Relaxed structures: Fm-3m Au(111) on P-3m1 SrZn2As2(0001)

9 cells of Au(111) on 4 of SrZn2As2(0001), with [1-10] along [11-20]; the film is strained by −3.6% and −3.6% in the plane and +4.9% along its normal. The learned potential PET-MAD placed the film on the substrate, for up to three pairs of terminations. DFT then relaxed up to 6 Å on each side of the interface, with the rest of the substrate held and the rest of the film rigid, and the same atoms of each slab alone.

The interface (As32Au45Sr16Zn32), relaxed in r2SCAN+rVV10:
125
Lattice="8.4045 0 0 -4.2022 7.2785 0 0 0 53.76" pbc="T T F"
Zn 2.1 1.214 7.268
Zn 6.303 1.214 7.268
Zn -0.001 4.853 7.268
Zn 4.202 4.853 7.268
As -0.003 2.425 7.616
As 4.199 2.425 7.616
As -2.104 6.065 7.616
As 2.098 6.065 7.616
Sr 0 0.004 9.722
Sr 4.203 0.004 9.722
Sr -2.101 3.643 9.722
Sr 2.101 3.643 9.722
As 2.101 1.213 11.693
As 6.303 1.213 11.693
As 0 4.852 11.693
As 4.202 4.852 11.693
Zn 0 2.426 12.413
Zn 4.202 2.426 12.413
Zn -2.101 6.065 12.413
Zn 2.101 6.065 12.413
Zn 2.101 1.213 14.281
Zn 6.303 1.213 14.281
Zn 0 4.852 14.281
Zn 4.202 4.852 14.281
As 0 2.426 15.001
As 4.202 2.426 15.001
As -2.101 6.065 15.001
As 2.101 6.065 15.001
Sr 0 0 16.971
Sr 4.202 0 16.971
Sr -2.101 3.639 16.971
Sr 2.101 3.639 16.971
As 2.101 1.213 18.939
As 6.303 1.213 18.939
As 0 4.852 18.939
As 4.202 4.852 18.939
Zn 0 2.426 19.66
Zn 4.202 2.426 19.66
Zn -2.101 6.065 19.66
Zn 2.101 6.065 19.66
Zn 2.101 1.213 21.528
Zn 6.303 1.213 21.528
Zn 0 4.852 21.528
Zn 4.202 4.852 21.528
As 0 2.426 22.248
As 4.202 2.426 22.248
As -2.101 6.065 22.248
As 2.101 6.065 22.248
Sr 0 0 24.217
Sr 4.202 0 24.217
Sr -2.101 3.639 24.217
Sr 2.101 3.639 24.217
As 2.101 1.213 26.186
As 6.303 1.213 26.186
As 0 4.852 26.186
As 4.202 4.852 26.186
Zn 0 2.426 26.907
Zn 4.202 2.426 26.907
Zn -2.101 6.065 26.907
Zn 2.101 6.065 26.907
Zn 2.101 1.213 28.775
Zn 6.303 1.213 28.775
Zn 0 4.852 28.775
Zn 4.202 4.852 28.775
As 0.004 2.424 29.497
As 4.206 2.424 29.485
As -2.097 6.064 29.485
As 2.104 6.064 29.485
Sr 4.207 -0.001 31.453
Sr 2.119 3.646 31.458
Sr 6.296 3.645 31.458
Sr 4.207 7.262 31.458
As 2.088 1.224 33.422
As 6.322 1.222 33.42
As 0.003 4.838 33.421
As 4.205 4.853 33.453
Zn 4.213 2.432 34.073
Zn -2.1 6.059 34.072
Zn 2.118 6.06 34.075
Zn 0.006 2.428 34.228
Au 2.795 0.83 35.986
Au 5.678 0.832 36.012
Au 0.034 5.612 36.01
Au 0.046 0.796 36.52
Au -1.357 3.228 36.499
Au 1.451 3.23 36.52
Au 4.239 3.217 36.563
Au -2.75 5.667 36.567
Au 2.83 5.663 36.565
Au 4.209 0.015 38.319
Au 1.436 0.028 38.98
Au 6.963 0.034 38.97
Au -0.005 2.45 38.971
Au 2.813 2.413 38.979
Au 5.594 2.42 38.967
Au -1.382 4.894 38.969
Au 1.369 4.902 38.97
Au 4.2 4.874 39.006
Au 1.329 1.679 41.421
Au 4.131 1.679 41.421
Au 6.932 1.679 41.421
Au -0.071 4.106 41.421
Au 2.73 4.106 41.421
Au 5.532 4.106 41.421
Au -1.472 6.532 41.421
Au 1.329 6.532 41.421
Au 4.131 6.532 41.421
Au -0.071 0.865 43.922
Au 2.73 0.865 43.922
Au 5.532 0.865 43.922
Au -1.472 3.291 43.922
Au 1.33 3.291 43.922
Au 4.131 3.291 43.922
Au -2.873 5.717 43.922
Au -0.071 5.717 43.922
Au 2.73 5.717 43.922
Au 1.331 0.057 46.485
Au 4.133 0.057 46.485
Au 6.934 0.057 46.485
Au -0.07 2.483 46.485
Au 2.732 2.483 46.485
Au 5.533 2.483 46.485
Au -1.47 4.91 46.485
Au 1.331 4.91 46.485
Au 4.133 4.91 46.485

The strained slab of Fm-3m Au(111) alone (Au45), relaxed in r2SCAN+rVV10:
45
Lattice="8.4045 0 0 -4.2022 7.2785 0 0 0 24" pbc="T T F"
Au 0.097 0.789 7.013
Au 2.898 0.789 7.015
Au 5.7 0.789 7.013
Au -1.304 3.215 7.014
Au 1.498 3.215 7.014
Au 4.299 3.215 7.014
Au -2.705 5.641 7.015
Au 0.097 5.641 7.014
Au 2.898 5.641 7.013
Au 0.067 2.421 9.523
Au 2.868 2.421 9.523
Au 5.67 2.421 9.522
Au -1.334 4.847 9.523
Au 1.467 4.847 9.523
Au 4.269 4.847 9.523
Au -2.735 7.273 9.523
Au 0.067 7.273 9.523
Au 2.868 7.273 9.523
Au 1.418 1.634 12.007
Au 4.22 1.634 12.007
Au 7.021 1.634 12.007
Au 0.017 4.06 12.007
Au 2.819 4.06 12.007
Au 5.62 4.06 12.007
Au -1.383 6.486 12.007
Au 1.418 6.486 12.007
Au 4.22 6.486 12.007
Au 0.017 0.819 14.508
Au 2.819 0.819 14.508
Au 5.62 0.819 14.508
Au -1.383 3.246 14.508
Au 1.418 3.246 14.508
Au 4.22 3.246 14.508
Au -2.784 5.672 14.508
Au 0.017 5.672 14.508
Au 2.819 5.672 14.508
Au 1.42 0.012 17.072
Au 4.221 0.012 17.072
Au 7.022 0.012 17.072
Au 0.019 2.438 17.072
Au 2.82 2.438 17.072
Au 5.622 2.438 17.072
Au -1.382 4.864 17.072
Au 1.42 4.864 17.072
Au 4.221 4.864 17.072
